Relaxed crystal structures

V3Cr2 (I4/mmm), relaxed in r2SCAN:
{"group": "I4/mmm", "cell": {"a": 2.929, "c": 14.729}, "sites": [["V", "2a", 0, 0, 0], ["V", "4e", 0, 0, 0.1969], ["Cr", "4e", 0, 0, 0.4]]}
